Relaxed surfaces of CaCu6Ge2 (P4/mmm)

Miller indices refer to the conventional cell with roughly a = 4.2 Å, c = 7.9 Å. A slab's termination, or an adsorbate's site, needn't be the most stable one. Unless it was free, the lattice is the bulk crystal's, which may come from another functional.

A (100) slab (2 Ca, 12 Cu and 4 Ge atoms), relaxed in r2SCAN with the first 9 atoms held:
18
Lattice="4.1014 0 0 0 7.878 0 0 0 21.1721" pbc="T T F"
Ca 0 0 9.561
Cu 2.051 2.536 9.561
Cu 0 3.939 9.561
Cu 2.051 5.342 9.561
Ge 2.051 1.257 11.611
Cu 0 2.536 11.611
Cu 2.051 3.939 11.611
Cu 0 5.342 11.611
Ge 2.051 6.621 11.611
Ge 2.051 1.29 7.393
Ge 2.051 6.588 7.393
Cu 0 2.513 7.625
Cu 2.051 3.939 7.583
Cu 0 5.365 7.625
Ca 0 0 13.561
Cu 2.051 2.646 13.608
Cu 2.051 5.232 13.608
Cu 0 3.939 13.68

A (100) slab (2 Ca, 12 Cu and 4 Ge atoms), relaxed in r2SCAN with the first 9 atoms held:
18
Lattice="4.1014 0 0 0 7.878 0 0 0 21.1721" pbc="T T F"
Ge 2.051 1.29 6.143
Ge 2.051 6.588 6.143
Cu 2.051 3.939 6.333
Cu 0 2.513 6.375
Cu 0 5.365 6.375
Ca 0 0 8.311
Cu 2.051 2.536 8.311
Cu 0 3.939 8.311
Cu 2.051 5.342 8.311
Cu 2.051 3.939 10.25
Ge 2.051 1.261 10.426
Cu 0 2.554 10.396
Cu 0 5.324 10.396
Ge 2.051 6.617 10.426
Ca 0 0 12.336
Cu 2.051 2.687 12.343
Cu 2.051 5.191 12.343
Cu 0 3.939 12.497

A (100) slab (2 Ca, 12 Cu and 4 Ge atoms), relaxed in r2SCAN with the first 9 atoms held:
18
Lattice="4.1014 0 0 0 7.878 0 0 0 21.1721" pbc="T T F"
Cu 0 3.939 6.242
Cu 2.051 2.646 6.314
Cu 2.051 5.232 6.314
Ca 0 0 6.361
Ge 2.051 1.257 8.311
Cu 0 2.536 8.311
Cu 2.051 3.939 8.311
Cu 0 5.342 8.311
Ge 2.051 6.621 8.311
Cu 0 3.939 10.321
Ca 0 0 10.416
Cu 2.051 2.479 10.374
Cu 2.051 5.399 10.374
Cu 0 2.523 12.281
Cu 2.051 3.939 12.31
Cu 0 5.356 12.281
Ge 2.051 1.294 12.562
Ge 2.051 6.584 12.562

A (100) slab with CO2H added as an adsorbate (1 C, 4 Ca, 24 Cu, 8 Ge, 1 H and 2 O atoms), relaxed in r2SCAN with the first 18 atoms held:
40
Lattice="-8.2028 0 0 -4.1014 -7.878 0 0 0 21.1721" pbc="T T F"
Ge -10.254 -6.588 6.143
Ge -6.152 -6.588 6.143
Ge -6.152 -1.29 6.143
Ge -2.051 -1.29 6.143
Cu -6.152 -3.939 6.333
Cu -2.051 -3.939 6.333
Cu -8.203 -5.365 6.375
Cu -4.101 -5.365 6.375
Cu -8.203 -2.513 6.375
Cu -4.101 -2.513 6.375
Cu -10.254 -5.342 8.311
Cu -6.152 -5.342 8.311
Cu -8.203 -3.939 8.311
Cu -4.101 -3.939 8.311
Cu -6.152 -2.536 8.311
Cu -2.051 -2.536 8.311
Ca -4.101 0 8.311
Ca 0 0 8.311
Cu -6.149 -3.952 10.228
Cu -8.202 -5.392 10.299
Cu -4.091 -5.355 10.327
Cu -10.227 -3.905 10.32
Ge -10.25 -6.657 10.418
Ge -6.147 -6.674 10.389
Cu -4.104 -2.561 10.419
Cu -8.178 -2.527 10.362
Ge -2.037 -1.312 10.417
Ge -6.146 -1.261 10.48
Cu -10.34 -5.243 12.315
Cu -6.254 -5.225 12.285
Cu -8.298 -4.024 12.346
Cu -6.23 -2.763 12.328
Ca -8.122 -7.874 12.442
Cu -4.196 -4.053 12.439
Ca -4.18 -7.681 12.484
Cu -2.177 -2.714 12.492
C -1.81 -1.38 13.822
O -2.317 -0.244 13.993
H -8.335 -2.278 14.157
O -8.707 -1.389 14.34

A (100) slab with CO2H added as an adsorbate (1 C, 4 Ca, 24 Cu, 8 Ge, 1 H and 2 O atoms), relaxed in r2SCAN with the first 18 atoms held:
40
Lattice="-8.2028 0 0 -4.1014 -7.878 0 0 0 21.1721" pbc="T T F"
Ge -10.254 -6.588 6.143
Ge -6.152 -6.588 6.143
Ge -6.152 -1.29 6.143
Ge -2.051 -1.29 6.143
Cu -6.152 -3.939 6.333
Cu -2.051 -3.939 6.333
Cu -8.203 -5.365 6.375
Cu -4.101 -5.365 6.375
Cu -8.203 -2.513 6.375
Cu -4.101 -2.513 6.375
Cu -10.254 -5.342 8.311
Cu -6.152 -5.342 8.311
Cu -8.203 -3.939 8.311
Cu -4.101 -3.939 8.311
Cu -6.152 -2.536 8.311
Cu -2.051 -2.536 8.311
Ca -4.101 0 8.311
Ca 0 0 8.311
Cu -6.172 -3.961 10.232
Cu -8.214 -5.368 10.325
Cu -4.103 -5.362 10.326
Cu -2.057 -3.888 10.339
Ge -6.158 -6.668 10.423
Ge -10.258 -6.638 10.42
Cu -8.194 -2.537 10.376
Cu -4.122 -2.545 10.379
Ge -6.152 -1.258 10.434
Ge -2.058 -1.301 10.396
Cu -10.179 -5.212 12.327
Cu -6.07 -5.221 12.312
Cu -6.077 -2.749 12.303
Ca -8.192 -7.872 12.414
Cu -8.134 -3.999 12.392
Cu -4.013 -3.997 12.4
Ca -8.201 -0.015 12.361
Cu -1.964 -2.616 12.503
C -2.096 -1.32 13.923
O -3.121 -0.758 14.347
O -0.908 -0.779 14.479
H -1.189 -0.136 15.158

A (100) slab with CO2H added as an adsorbate (1 C, 4 Ca, 24 Cu, 8 Ge, 1 H and 2 O atoms), relaxed in r2SCAN with the first 18 atoms held:
40
Lattice="-8.2028 0 0 -4.1014 -7.878 0 0 0 21.1721" pbc="T T F"
Ge -10.254 -6.588 6.143
Ge -6.152 -6.588 6.143
Ge -6.152 -1.29 6.143
Ge -2.051 -1.29 6.143
Cu -6.152 -3.939 6.333
Cu -2.051 -3.939 6.333
Cu -8.203 -5.365 6.375
Cu -4.101 -5.365 6.375
Cu -8.203 -2.513 6.375
Cu -4.101 -2.513 6.375
Cu -10.254 -5.342 8.311
Cu -6.152 -5.342 8.311
Cu -8.203 -3.939 8.311
Cu -4.101 -3.939 8.311
Cu -6.152 -2.536 8.311
Cu -2.051 -2.536 8.311
Ca -4.101 0 8.311
Ca 0 0 8.311
Cu -6.152 -3.94 10.223
Cu -10.254 -3.963 10.303
Ge -10.254 -6.582 10.367
Cu -8.197 -5.333 10.414
Cu -4.107 -5.333 10.414
Cu -8.209 -2.526 10.371
Cu -4.095 -2.526 10.371
Ge -6.152 -1.227 10.378
Ge -2.051 -1.219 10.431
Ge -6.152 -6.62 10.47
Cu -6.152 -5.147 12.334
Cu -6.152 -2.688 12.278
Cu -2.051 -2.645 12.32
Cu -10.254 -5.196 12.433
Ca -8.038 -0.015 12.447
Ca -4.266 -0.015 12.447
Cu -8.207 -3.893 12.453
Cu -4.097 -3.893 12.453
O -10.254 -7.594 13.942
C -10.254 -6.319 13.984
H -10.254 -4.868 15.143
O -10.254 -5.833 15.229

A (100) slab with CO2H added as an adsorbate (1 C, 4 Ca, 24 Cu, 8 Ge, 1 H and 2 O atoms), relaxed in r2SCAN with the first 18 atoms held:
40
Lattice="-8.2028 0 0 -4.1014 -7.878 0 0 0 21.1721" pbc="T T F"
Ge -10.254 -6.588 6.143
Ge -6.152 -6.588 6.143
Ge -6.152 -1.29 6.143
Ge -2.051 -1.29 6.143
Cu -6.152 -3.939 6.333
Cu -2.051 -3.939 6.333
Cu -8.203 -5.365 6.375
Cu -4.101 -5.365 6.375
Cu -8.203 -2.513 6.375
Cu -4.101 -2.513 6.375
Cu -10.254 -5.342 8.311
Cu -6.152 -5.342 8.311
Cu -8.203 -3.939 8.311
Cu -4.101 -3.939 8.311
Cu -6.152 -2.536 8.311
Cu -2.051 -2.536 8.311
Ca -4.101 0 8.311
Ca 0 0 8.311
Cu -6.151 -3.948 10.223
Cu -2.05 -3.93 10.223
Ge -10.256 -6.623 10.382
Cu -8.203 -5.337 10.422
Cu -4.099 -5.335 10.424
Cu -8.201 -2.543 10.424
Cu -4.102 -2.541 10.422
Ge -6.154 -1.255 10.382
Ge -6.148 -6.631 10.451
Ge -2.046 -1.247 10.451
Cu -10.244 -5.158 12.288
Cu -6.152 -5.175 12.324
Cu -6.143 -2.72 12.288
Cu -2.05 -2.703 12.324
Cu -8.197 -3.936 12.521
Cu -4.096 -3.942 12.521
Ca -8.088 0 12.515
Ca -4.218 0 12.459
O -5.898 0 13.948
O -7.933 0 14.826
C -6.696 0 14.947
H -6.249 0 15.952

A (100) slab with CO2H added as an adsorbate (1 C, 4 Ca, 24 Cu, 8 Ge, 1 H and 2 O atoms), relaxed in r2SCAN with the first 18 atoms held:
40
Lattice="-8.2028 0 0 -4.1014 -7.878 0 0 0 21.1721" pbc="T T F"
Ge -10.254 -6.588 6.143
Ge -6.152 -6.588 6.143
Ge -6.152 -1.29 6.143
Ge -2.051 -1.29 6.143
Cu -6.152 -3.939 6.333
Cu -2.051 -3.939 6.333
Cu -8.203 -5.365 6.375
Cu -4.101 -5.365 6.375
Cu -8.203 -2.513 6.375
Cu -4.101 -2.513 6.375
Cu -10.254 -5.342 8.311
Cu -6.152 -5.342 8.311
Cu -8.203 -3.939 8.311
Cu -4.101 -3.939 8.311
Cu -6.152 -2.536 8.311
Cu -2.051 -2.536 8.311
Ca -4.101 0 8.311
Ca 0 0 8.311
Cu -10.253 -3.941 10.228
Cu -6.152 -3.938 10.229
Ge -10.253 -6.628 10.429
Ge -6.152 -6.629 10.415
Cu -8.201 -5.341 10.397
Cu -4.102 -5.34 10.4
Cu -8.204 -2.538 10.399
Cu -4.1 -2.538 10.398
Ge -6.152 -1.25 10.429
Ge -2.05 -1.249 10.414
Cu -10.254 -5.177 12.312
Cu -6.151 -5.163 12.304
Cu -6.153 -2.701 12.312
Cu -2.049 -2.715 12.303
Cu -8.202 -3.941 12.487
Cu -4.101 -3.937 12.489
Ca -4.076 -0.002 12.461
Ca -0.025 -0.002 12.462
O -3.157 -0.007 14.464
O -0.926 -0.006 14.477
C -2.045 -0.009 15.046
H -2.051 -0.013 16.147

A (100) slab (4 Ca, 24 Cu and 8 Ge atoms), relaxed in HSE06+D4 with the first 18 atoms held:
36
Lattice="-8.2028 0 0 -4.1014 -7.878 0 0 0 21.1721" pbc="T T F"
Ge -10.254 -6.588 6.143
Ge -6.152 -6.588 6.143
Ge -6.152 -1.29 6.143
Ge -2.051 -1.29 6.143
Cu -6.152 -3.939 6.333
Cu -2.051 -3.939 6.333
Cu -8.203 -5.365 6.375
Cu -4.101 -5.365 6.375
Cu -8.203 -2.513 6.375
Cu -4.101 -2.513 6.375
Cu -10.254 -5.342 8.311
Cu -6.152 -5.342 8.311
Cu -8.203 -3.939 8.311
Cu -4.101 -3.939 8.311
Cu -6.152 -2.536 8.311
Cu -2.051 -2.536 8.311
Ca -4.101 0 8.311
Ca 0 0 8.311
Cu -8.203 -5.373 10.34
Cu -4.101 -5.373 10.34
Cu -6.152 -3.939 10.287
Cu -2.051 -3.939 10.287
Cu -8.203 -2.505 10.34
Cu -4.101 -2.505 10.34
Ge -10.254 -6.64 10.401
Ge -6.152 -6.64 10.401
Ge -6.152 -1.238 10.401
Ge -2.051 -1.238 10.401
Ca -4.101 0 12.293
Ca 0 0 12.293
Cu -10.254 -5.252 12.361
Cu -6.152 -5.252 12.361
Cu -8.203 -3.939 12.436
Cu -4.101 -3.939 12.436
Cu -6.152 -2.626 12.361
Cu -2.051 -2.626 12.361

A (100) slab with CO2H added as an adsorbate (1 C, 4 Ca, 24 Cu, 8 Ge, 1 H and 2 O atoms), relaxed in HSE06+D4 with the first 18 atoms held:
40
Lattice="-8.2028 0 0 -4.1014 -7.878 0 0 0 21.1721" pbc="T T F"
Ge -10.254 -6.588 6.143
Ge -6.152 -6.588 6.143
Ge -6.152 -1.29 6.143
Ge -2.051 -1.29 6.143
Cu -6.152 -3.939 6.333
Cu -2.051 -3.939 6.333
Cu -8.203 -5.365 6.375
Cu -4.101 -5.365 6.375
Cu -8.203 -2.513 6.375
Cu -4.101 -2.513 6.375
Cu -10.254 -5.342 8.311
Cu -6.152 -5.342 8.311
Cu -8.203 -3.939 8.311
Cu -4.101 -3.939 8.311
Cu -6.152 -2.536 8.311
Cu -2.051 -2.536 8.311
Ca -4.101 0 8.311
Ca 0 0 8.311
Cu -8.202 -5.421 10.268
Cu -4.101 -5.409 10.279
Cu -6.159 -3.959 10.266
Cu -8.192 -2.483 10.309
Cu -4.109 -2.488 10.312
Ge -10.254 -6.653 10.414
Ge -6.152 -6.688 10.423
Cu -2.044 -3.887 10.384
Ge -2.052 -1.274 10.369
Ge -6.148 -1.236 10.409
Cu -6.103 -5.252 12.338
Cu -8.19 -3.981 12.305
Cu -4.039 -3.957 12.319
Cu -6.123 -2.684 12.322
Ca -8.2 -0.032 12.304
Ca -4.1 -0.014 12.344
Cu -10.229 -5.275 12.366
Cu -1.994 -2.53 12.511
C -2.108 -1.203 13.94
O -3.131 -0.636 14.338
O -0.939 -0.662 14.475
H -5.311 -7.869 15.128

A (100) slab with CO2H added as an adsorbate (1 C, 4 Ca, 24 Cu, 8 Ge, 1 H and 2 O atoms), relaxed in HSE06+D4 with the first 18 atoms held:
40
Lattice="-8.2028 0 0 -4.1014 -7.878 0 0 0 21.1721" pbc="T T F"
Ge -10.254 -6.588 6.143
Ge -6.152 -6.588 6.143
Ge -6.152 -1.29 6.143
Ge -2.051 -1.29 6.143
Cu -6.152 -3.939 6.333
Cu -2.051 -3.939 6.333
Cu -8.203 -5.365 6.375
Cu -4.101 -5.365 6.375
Cu -8.203 -2.513 6.375
Cu -4.101 -2.513 6.375
Cu -10.254 -5.342 8.311
Cu -6.152 -5.342 8.311
Cu -8.203 -3.939 8.311
Cu -4.101 -3.939 8.311
Cu -6.152 -2.536 8.311
Cu -2.051 -2.536 8.311
Ca -4.101 0 8.311
Ca 0 0 8.311
Cu -8.204 -5.393 10.317
Cu -4.107 -5.392 10.321
Cu -6.159 -3.937 10.268
Cu -2.057 -3.941 10.269
Cu -8.208 -2.486 10.322
Cu -4.103 -2.486 10.319
Ge -6.155 -6.651 10.403
Ge -10.256 -6.649 10.425
Ge -6.154 -1.23 10.426
Ge -2.054 -1.228 10.403
Cu -10.231 -5.22 12.342
Cu -6.122 -5.211 12.33
Cu -6.129 -2.66 12.342
Cu -2.021 -2.668 12.331
Cu -8.177 -3.945 12.38
Cu -4.075 -3.935 12.381
Ca -4.073 0.001 12.428
Ca -0.022 0 12.43
O -0.952 -0.013 14.435
O -3.174 -0.003 14.454
C -2.058 -0.009 15.015
H -2.049 -0.009 16.116
